Relaxed structures from a DFT study of atomic O adsorbed on Rh(211) precovered with 15.0 O per nm²

They can include metastable forms and reference structures, such as a clean host or a free molecule. Learned potentials proposed many of the starting structures, and made any amorphous part.

A slab (O17Rh72), relaxed in rev-vdW-DF2 with the first 36 atoms held:
89
Lattice="10.4379 0 0 -2.0876 10.227 0 0 0 22.5" pbc="T T F"
Rh 9.394 0.852 6
Rh 7.307 2.557 6
Rh 5.219 4.261 6
Rh 3.131 5.966 6
Rh 1.044 7.67 6
Rh -1.044 9.375 6
Rh 3.479 0 6.778
Rh 1.392 1.704 6.778
Rh -0.696 3.409 6.778
Rh 7.654 5.114 6.778
Rh 5.567 6.818 6.778
Rh 3.479 8.523 6.778
Rh 5.915 0.852 7.556
Rh 3.827 2.557 7.556
Rh 1.74 4.261 7.556
Rh -0.348 5.966 7.556
Rh 8.002 7.67 7.556
Rh 5.915 9.375 7.556
Rh 0 0 8.334
Rh 8.35 1.704 8.334
Rh 6.263 3.409 8.334
Rh 4.175 5.114 8.334
Rh 2.088 6.818 8.334
Rh 0 8.523 8.334
Rh 2.436 0.852 9.112
Rh 0.348 2.557 9.112
Rh 8.698 4.261 9.112
Rh 6.611 5.966 9.112
Rh 4.523 7.67 9.112
Rh 2.436 9.375 9.112
Rh 6.959 0 9.89
Rh 4.871 1.704 9.89
Rh 2.783 3.409 9.89
Rh 0.696 5.114 9.89
Rh -1.392 6.818 9.89
Rh 6.959 8.523 9.89
Rh 9.397 0.856 10.647
Rh 7.309 2.56 10.665
Rh 5.219 4.261 10.664
Rh 3.122 5.955 10.675
Rh 1.044 7.67 10.663
Rh -1.041 9.378 10.665
Rh 3.478 -0.001 11.43
Rh 1.388 1.706 11.434
Rh -0.694 3.405 11.435
Rh 7.654 5.112 11.43
Rh 5.56 6.815 11.426
Rh 3.478 8.515 11.426
Rh 5.891 0.844 12.172
Rh 3.819 2.546 12.186
Rh 1.724 4.242 12.189
Rh -0.356 5.956 12.186
Rh 8 7.646 12.172
Rh 5.904 9.362 12.186
Rh 10.367 0.018 12.994
Rh 8.383 1.639 12.994
Rh 6.233 3.352 13.012
Rh 4.13 5.052 13.039
Rh 2.037 6.761 13.039
Rh -0.05 8.482 13.011
Rh 0.404 2.626 13.824
Rh 2.558 0.986 13.88
Rh 8.806 4.409 13.88
Rh 6.693 6.083 13.91
Rh 4.582 7.742 13.869
Rh 2.533 9.477 13.91
O 7.636 2.88 14.309
O -0.794 9.761 14.309
O 5.506 4.577 14.365
O 3.377 6.267 14.396
O 1.295 8.013 14.366
Rh 7.101 0.047 14.691
O 9.122 0.52 14.692
Rh 6.977 8.672 14.691
Rh 5.038 1.792 14.912
Rh 2.852 3.479 14.85
Rh 0.751 5.195 14.852
Rh -1.339 7 14.916
O 3.795 0.378 15.297
O 1.625 2.039 15.254
O -0.414 3.705 15.254
O 7.962 5.5 15.297
O 5.859 7.205 15.294
O 3.8 8.886 15.294
O 6.551 1.349 15.954
O 4.299 3.125 16.016
O 2.164 4.78 16.037
O 0.115 6.54 16.02
O 8.36 8.393 15.957

A slab (O17Rh72), relaxed in rev-vdW-DF2 with the first 36 atoms held:
89
Lattice="10.4379 0 0 -2.0876 10.227 0 0 0 22.5" pbc="T T F"
Rh 9.394 0.852 6
Rh 7.307 2.557 6
Rh 5.219 4.261 6
Rh 3.131 5.966 6
Rh 1.044 7.67 6
Rh -1.044 9.375 6
Rh 3.479 0 6.778
Rh 1.392 1.704 6.778
Rh -0.696 3.409 6.778
Rh 7.654 5.114 6.778
Rh 5.567 6.818 6.778
Rh 3.479 8.523 6.778
Rh 5.915 0.852 7.556
Rh 3.827 2.557 7.556
Rh 1.74 4.261 7.556
Rh -0.348 5.966 7.556
Rh 8.002 7.67 7.556
Rh 5.915 9.375 7.556
Rh 0 0 8.334
Rh 8.35 1.704 8.334
Rh 6.263 3.409 8.334
Rh 4.175 5.114 8.334
Rh 2.088 6.818 8.334
Rh 0 8.523 8.334
Rh 2.436 0.852 9.112
Rh 0.348 2.557 9.112
Rh 8.698 4.261 9.112
Rh 6.611 5.966 9.112
Rh 4.523 7.67 9.112
Rh 2.436 9.375 9.112
Rh 6.959 0 9.89
Rh 4.871 1.704 9.89
Rh 2.783 3.409 9.89
Rh 0.696 5.114 9.89
Rh -1.392 6.818 9.89
Rh 6.959 8.523 9.89
Rh 3.135 5.969 10.647
Rh 9.385 0.841 10.675
Rh 7.307 2.557 10.664
Rh 5.222 4.264 10.665
Rh 1.046 7.673 10.665
Rh -1.044 9.375 10.663
Rh 1.385 1.702 11.426
Rh 9.741 3.402 11.426
Rh 7.654 5.112 11.43
Rh 5.563 6.819 11.434
Rh 3.481 8.519 11.435
Rh 1.391 10.226 11.429
Rh 5.906 0.842 12.186
Rh 3.824 2.532 12.173
Rh 1.729 4.248 12.186
Rh -0.371 5.958 12.172
Rh 7.994 7.66 12.186
Rh 5.899 9.356 12.188
Rh 8.299 1.648 13.039
Rh 6.212 3.368 13.012
Rh 4.104 5.132 12.995
Rh 2.12 6.753 12.994
Rh -0.03 8.466 13.011
Rh 8.305 10.165 13.039
Rh 4.58 7.739 13.823
Rh 2.517 0.968 13.91
Rh 0.407 2.629 13.869
Rh 8.796 4.364 13.91
Rh 6.734 6.1 13.88
Rh 2.542 9.521 13.88
O 5.47 4.648 14.309
O 1.372 7.993 14.309
O 9.64 1.153 14.396
O 7.558 2.901 14.365
O -0.758 9.689 14.366
Rh 2.802 3.558 14.69
Rh 0.839 5.16 14.691
O 2.861 5.633 14.692
Rh 7.014 0.081 14.851
Rh 4.924 1.886 14.914
Rh -1.223 6.906 14.915
Rh 7.029 8.593 14.852
O 3.787 0.385 15.297
O 1.684 2.091 15.293
O -0.375 3.772 15.294
O 7.972 5.492 15.297
O 5.801 7.153 15.254
O 3.761 8.817 15.254
O 6.378 1.427 16.017
O 4.187 3.279 15.955
O 0.289 6.461 15.957
O 8.474 8.238 16.019
O 6.339 9.894 16.037

A slab (O17Rh72), relaxed in rev-vdW-DF2 with the first 36 atoms held:
89
Lattice="10.4379 0 0 -2.0876 10.227 0 0 0 22.5" pbc="T T F"
Rh 9.394 0.852 6
Rh 7.307 2.557 6
Rh 5.219 4.261 6
Rh 3.131 5.966 6
Rh 1.044 7.67 6
Rh -1.044 9.375 6
Rh 3.479 0 6.778
Rh 1.392 1.704 6.778
Rh -0.696 3.409 6.778
Rh 7.654 5.114 6.778
Rh 5.567 6.818 6.778
Rh 3.479 8.523 6.778
Rh 5.915 0.852 7.556
Rh 3.827 2.557 7.556
Rh 1.74 4.261 7.556
Rh -0.348 5.966 7.556
Rh 8.002 7.67 7.556
Rh 5.915 9.375 7.556
Rh 0 0 8.334
Rh 8.35 1.704 8.334
Rh 6.263 3.409 8.334
Rh 4.175 5.114 8.334
Rh 2.088 6.818 8.334
Rh 0 8.523 8.334
Rh 2.436 0.852 9.112
Rh 0.348 2.557 9.112
Rh 8.698 4.261 9.112
Rh 6.611 5.966 9.112
Rh 4.523 7.67 9.112
Rh 2.436 9.375 9.112
Rh 6.959 0 9.89
Rh 4.871 1.704 9.89
Rh 2.783 3.409 9.89
Rh 0.696 5.114 9.89
Rh -1.392 6.818 9.89
Rh 6.959 8.523 9.89
Rh 9.404 0.844 10.634
Rh 7.314 2.566 10.637
Rh 5.209 4.27 10.634
Rh 3.125 5.963 10.677
Rh 1.036 7.66 10.687
Rh -1.045 9.368 10.677
Rh 1.39 1.697 11.424
Rh 9.735 3.409 11.425
Rh 7.655 5.106 11.426
Rh 5.56 6.815 11.424
Rh 3.471 8.525 11.429
Rh 1.396 10.22 11.428
Rh 5.93 0.87 12.18
Rh 3.818 2.544 12.187
Rh 1.72 4.236 12.198
Rh -0.365 5.945 12.193
Rh 7.981 7.647 12.198
Rh 5.903 9.363 12.186
Rh 8.278 1.715 12.939
Rh 6.287 3.339 12.939
Rh 4.138 5.044 13.027
Rh 8.289 10.177 13.027
Rh 2.045 6.766 13.067
Rh -0.043 8.471 13.067
Rh 8.69 4.251 13.816
Rh 2.554 0.987 13.89
Rh 0.39 2.621 13.872
Rh 6.666 6.019 13.872
Rh 4.631 7.813 13.89
Rh 2.58 9.551 13.884
O 9.523 1.176 14.353
O 5.511 4.452 14.353
O 3.437 6.307 14.374
O 1.367 8.067 14.381
O -0.77 9.744 14.373
Rh 0.728 5.165 14.764
Rh -1.349 6.86 14.764
Rh 7.173 0.237 14.865
Rh 5.061 1.961 14.865
Rh 2.861 3.508 14.858
Rh 7.039 8.618 14.858
O -0.506 3.713 15.238
O 7.914 5.36 15.239
O 3.886 0.483 15.257
O 1.659 2.065 15.275
O 5.866 7.152 15.275
O 3.872 9.018 15.257
O 6.594 1.684 15.94
O 0.102 6.518 15.915
O 2.147 4.851 15.97
O 8.498 8.188 15.969
O 4.221 3.113 16.113
O 6.38 9.87 16.114

A slab (O17Rh72), relaxed in rev-vdW-DF2 with the first 36 atoms held:
89
Lattice="10.4379 0 0 -2.0876 10.227 0 0 0 22.5" pbc="T T F"
Rh 9.394 0.852 6
Rh 7.307 2.557 6
Rh 5.219 4.261 6
Rh 3.131 5.966 6
Rh 1.044 7.67 6
Rh -1.044 9.375 6
Rh 3.479 0 6.778
Rh 1.392 1.704 6.778
Rh -0.696 3.409 6.778
Rh 7.654 5.114 6.778
Rh 5.567 6.818 6.778
Rh 3.479 8.523 6.778
Rh 5.915 0.852 7.556
Rh 3.827 2.557 7.556
Rh 1.74 4.261 7.556
Rh -0.348 5.966 7.556
Rh 8.002 7.67 7.556
Rh 5.915 9.375 7.556
Rh 0 0 8.334
Rh 8.35 1.704 8.334
Rh 6.263 3.409 8.334
Rh 4.175 5.114 8.334
Rh 2.088 6.818 8.334
Rh 0 8.523 8.334
Rh 2.436 0.852 9.112
Rh 0.348 2.557 9.112
Rh 8.698 4.261 9.112
Rh 6.611 5.966 9.112
Rh 4.523 7.67 9.112
Rh 2.436 9.375 9.112
Rh 6.959 0 9.89
Rh 4.871 1.704 9.89
Rh 2.783 3.409 9.89
Rh 0.696 5.114 9.89
Rh -1.392 6.818 9.89
Rh 6.959 8.523 9.89
Rh 3.134 5.969 10.647
Rh 9.385 0.841 10.675
Rh 7.307 2.557 10.664
Rh 5.222 4.264 10.665
Rh 1.046 7.673 10.665
Rh -1.044 9.375 10.663
Rh 1.385 1.702 11.426
Rh 9.741 3.402 11.426
Rh 7.654 5.113 11.43
Rh 5.563 6.819 11.435
Rh 3.482 8.519 11.435
Rh 1.391 10.226 11.429
Rh 5.906 0.842 12.186
Rh 3.824 2.532 12.173
Rh 1.729 4.248 12.186
Rh -0.371 5.958 12.172
Rh 7.994 7.66 12.186
Rh 5.9 9.356 12.189
Rh 8.299 1.648 13.039
Rh 6.212 3.369 13.012
Rh 4.104 5.132 12.995
Rh 2.12 6.753 12.994
Rh -0.03 8.466 13.011
Rh 8.305 10.166 13.038
Rh 4.581 7.739 13.823
Rh 2.516 0.967 13.91
Rh 0.406 2.628 13.87
Rh 8.797 4.364 13.91
Rh 6.736 6.101 13.881
Rh 2.543 9.52 13.88
O 5.471 4.649 14.309
O 1.372 7.992 14.309
O 9.64 1.153 14.396
O 7.558 2.901 14.365
O -0.759 9.688 14.366
Rh 2.802 3.557 14.689
Rh 0.839 5.16 14.692
O 2.861 5.633 14.692
Rh 7.014 0.081 14.852
Rh 4.924 1.885 14.912
Rh -1.222 6.906 14.917
Rh 7.03 8.593 14.854
O 3.787 0.384 15.297
O 1.684 2.091 15.293
O -0.375 3.772 15.294
O 7.972 5.492 15.298
O 5.802 7.153 15.254
O 3.761 8.817 15.254
O 6.377 1.427 16.017
O 4.187 3.279 15.953
O 0.29 6.46 15.957
O 8.473 8.236 16.023
O 6.338 9.893 16.04

A slab (O17Rh72), relaxed in rev-vdW-DF2 with the first 36 atoms held:
89
Lattice="10.4379 0 0 -2.0876 10.227 0 0 0 22.5" pbc="T T F"
Rh 9.394 0.852 6
Rh 7.307 2.557 6
Rh 5.219 4.261 6
Rh 3.131 5.966 6
Rh 1.044 7.67 6
Rh -1.044 9.375 6
Rh 3.479 0 6.778
Rh 1.392 1.704 6.778
Rh -0.696 3.409 6.778
Rh 7.654 5.114 6.778
Rh 5.567 6.818 6.778
Rh 3.479 8.523 6.778
Rh 5.915 0.852 7.556
Rh 3.827 2.557 7.556
Rh 1.74 4.261 7.556
Rh -0.348 5.966 7.556
Rh 8.002 7.67 7.556
Rh 5.915 9.375 7.556
Rh 0 0 8.334
Rh 8.35 1.704 8.334
Rh 6.263 3.409 8.334
Rh 4.175 5.114 8.334
Rh 2.088 6.818 8.334
Rh 0 8.523 8.334
Rh 2.436 0.852 9.112
Rh 0.348 2.557 9.112
Rh 8.698 4.261 9.112
Rh 6.611 5.966 9.112
Rh 4.523 7.67 9.112
Rh 2.436 9.375 9.112
Rh 6.959 0 9.89
Rh 4.871 1.704 9.89
Rh 2.783 3.409 9.89
Rh 0.696 5.114 9.89
Rh -1.392 6.818 9.89
Rh 6.959 8.523 9.89
Rh 9.381 0.86 10.639
Rh 1.056 7.665 10.621
Rh -1.043 9.394 10.628
Rh 7.298 2.55 10.682
Rh 5.21 4.252 10.69
Rh 3.128 5.96 10.687
Rh 3.474 0.002 11.421
Rh 1.392 1.698 11.432
Rh 9.736 3.406 11.427
Rh 7.648 5.11 11.432
Rh 5.577 6.808 11.426
Rh 3.476 8.508 11.427
Rh 5.888 0.81 12.204
Rh 3.815 2.538 12.193
Rh 1.726 4.242 12.198
Rh -0.358 5.962 12.185
Rh 8.016 7.689 12.176
Rh 5.896 9.354 12.188
Rh -0.064 8.56 12.875
Rh 8.306 1.639 13.04
Rh 1.996 6.782 13.031
Rh -2.073 10.156 12.958
Rh 6.229 3.348 13.073
Rh 4.142 5.061 13.077
Rh 2.441 0.835 13.814
Rh 0.435 2.627 13.869
Rh 8.859 4.418 13.907
Rh 6.788 6.129 13.88
Rh 4.626 7.757 13.881
Rh 2.445 9.392 13.885
O 9.709 1.094 14.334
O 7.637 2.932 14.375
O 5.565 4.655 14.384
O 3.36 6.306 14.38
O 1.002 7.928 14.407
Rh 4.933 1.714 14.744
Rh 7.064 0.027 14.796
Rh 2.874 3.419 14.789
Rh 0.846 5.148 14.947
Rh -0.968 7.052 14.868
Rh 7.219 8.674 14.851
O 3.676 0.283 15.242
O 1.673 1.939 15.241
O 8.127 5.688 15.236
O 5.966 7.262 15.25
O -0.371 3.718 15.298
O 3.742 8.842 15.268
O 6.392 1.397 15.901
O 4.352 3.068 15.906
O -1.684 8.506 15.902
O 6.388 9.928 16.006
O 2.294 4.691 16.059
O 0.12 6.341 16.241

A slab (O16Rh72), relaxed in rev-vdW-DF2 with the first 36 atoms held:
88
Lattice="10.4379 0 0 -2.0876 10.227 0 0 0 22.5" pbc="T T F"
Rh 9.394 0.852 6
Rh 7.307 2.557 6
Rh 5.219 4.261 6
Rh 3.131 5.966 6
Rh 1.044 7.67 6
Rh -1.044 9.375 6
Rh 3.479 0 6.778
Rh 1.392 1.704 6.778
Rh -0.696 3.409 6.778
Rh 7.654 5.114 6.778
Rh 5.567 6.818 6.778
Rh 3.479 8.523 6.778
Rh 5.915 0.852 7.556
Rh 3.827 2.557 7.556
Rh 1.74 4.261 7.556
Rh -0.348 5.966 7.556
Rh 8.002 7.67 7.556
Rh 5.915 9.375 7.556
Rh 0 0 8.334
Rh 8.35 1.704 8.334
Rh 6.263 3.409 8.334
Rh 4.175 5.114 8.334
Rh 2.088 6.818 8.334
Rh 0 8.523 8.334
Rh 2.436 0.852 9.112
Rh 0.348 2.557 9.112
Rh 8.698 4.261 9.112
Rh 6.611 5.966 9.112
Rh 4.523 7.67 9.112
Rh 2.436 9.375 9.112
Rh 6.959 0 9.89
Rh 4.871 1.704 9.89
Rh 2.783 3.409 9.89
Rh 0.696 5.114 9.89
Rh -1.392 6.818 9.89
Rh 6.959 8.523 9.89
Rh 5.229 4.255 10.641
Rh 1.036 7.679 10.641
Rh 9.389 0.846 10.666
Rh 7.311 2.557 10.674
Rh 3.129 5.963 10.66
Rh -1.045 9.38 10.674
Rh 1.382 1.71 11.442
Rh -0.689 3.4 11.442
Rh 7.654 5.109 11.43
Rh 5.554 6.816 11.429
Rh 3.48 8.509 11.43
Rh 1.388 10.225 11.43
Rh 5.886 0.844 12.176
Rh 3.821 2.548 12.182
Rh 1.748 4.271 12.197
Rh -0.355 5.958 12.181
Rh 8 7.641 12.175
Rh 5.903 9.361 12.184
Rh 10.366 0.016 13.027
Rh 8.381 1.637 13.028
Rh 6.219 3.35 13.03
Rh 4.1 5.108 12.977
Rh 2.098 6.743 12.977
Rh -0.048 8.468 13.029
Rh 0.43 2.658 13.818
Rh 4.501 7.643 13.819
Rh 2.569 1.011 13.894
Rh 8.828 4.425 13.894
Rh 6.668 6.058 13.893
Rh 2.513 9.447 13.893
O 7.644 2.901 14.323
O 5.408 4.601 14.34
O 1.338 7.922 14.341
O -0.774 9.772 14.323
O 9.088 0.479 14.695
Rh 6.926 8.619 14.673
Rh 4.972 10.213 14.673
Rh 2.927 3.571 14.833
Rh 0.827 5.287 14.835
Rh 5.027 1.773 14.927
Rh -1.355 6.986 14.93
O 1.686 2.132 15.244
O -0.334 3.783 15.245
O 3.79 0.348 15.296
O 7.934 5.489 15.296
O 5.773 7.153 15.255
O 3.766 8.79 15.255
O 6.562 1.311 15.925
O 2.397 5.065 15.869
O 8.32 8.396 15.928
O 4.312 3.106 16.043
O 0.093 6.549 16.047
